Relaxed crystal structures

MgP4 (P21/c), relaxed in r2SCAN:
{"group": "P2_1/c", "cell": {"a": 5.175, "b": 5.105, "c": 7.56, "beta": 98.77}, "sites": [["Mg", "2a", 0, 0, 0], ["P", "4e", 0.7465, 0.7939, 0.2464], ["P", "4e", 0.6025, 0.1086, 0.4006]]}

LaMg3P3 (P63/mmc), relaxed in r2SCAN:
{"group": "P6_3/mmc", "cell": {"a": 4.254, "c": 21.066}, "sites": [["La", "2a", 0, 0, 0], ["Mg", "4f", "1/3", "2/3", 0.1322], ["Mg", "2d", "1/3", "2/3", 0.75], ["P", "4f", "1/3", "2/3", 0.5834], ["P", "2c", "1/3", "2/3", 0.25]]}

AcMg3P3 (P63/mmc), relaxed in r2SCAN:
{"group": "P6_3/mmc", "cell": {"a": 4.301, "c": 21.46}, "sites": [["Ac", "2a", 0, 0, 0], ["Mg", "4f", "1/3", "2/3", 0.1345], ["Mg", "2d", "1/3", "2/3", 0.75], ["P", "4f", "1/3", "2/3", 0.5872], ["P", "2c", "1/3", "2/3", 0.25]]}

Mg3P2 (C2/m), relaxed in r2SCAN:
{"group": "C2/m", "cell": {"a": 14.505, "b": 4.315, "c": 7.355, "beta": 102.22}, "sites": [["P", "4i", 0.1051, 0, 0.8701], ["P", "4i", 0.3709, 0, 0.5904], ["Mg", "4i", 0.079, 0, 0.1928], ["Mg", "4i", 0.4414, 0, 0.2867], ["Mg", "4i", 0.8011, 0, 0.379]]}

Mg4SnP4 (P-43m), relaxed in r2SCAN:
{"group": "P-43m", "cell": {"a": 5.924}, "sites": [["Sn", "1a", 0, 0, 0], ["Mg", "1b", 0.5, 0.5, 0.5], ["Mg", "3c", 0, 0.5, 0.5], ["P", "4e", 0.2525, 0.2525, 0.2525]]}

MgSiP2 (I-42d), relaxed in r2SCAN:
{"group": "I-42d", "cell": {"a": 5.722, "c": 10.194}, "sites": [["Mg", "4a", 0, 0, 0], ["Si", "4b", 0, 0, 0.5], ["P", "8d", 0.2927, 0.25, 0.125]]}

MgGeP2 (Pna21), relaxed in r2SCAN:
{"group": "Pna2_1", "cell": {"a": 6.744, "b": 8.107, "c": 6.478}, "sites": [["Mg", "4a", 0.0886, 0.6216, 0], ["Ge", "4a", 0.0714, 0.1266, 0.0028], ["P", "4a", 0.0606, 0.1125, 0.3639], ["P", "4a", 0.0992, 0.6391, 0.3925]]}

MgGeP2 (P41212), relaxed in r2SCAN:
{"group": "P4_12_12", "cell": {"a": 6.695, "c": 8.222}, "sites": [["Ge", "4a", 0.1805, 0.1805, 0], ["Mg", "4a", 0.8207, 0.8207, 0], ["P", "8b", 0.3293, 0.2993, 0.7659]]}

MgAsP (Pna21), relaxed in r2SCAN:
{"group": "Pna2_1", "cell": {"a": 9.985, "b": 5.507, "c": 5.433}, "sites": [["Mg", "4a", 0.1558, 0.1115, 0.2606], ["P", "4a", 0.1257, 0.4424, 0.5937], ["As", "4a", 0.9961, 0.2612, 0.9025]]}
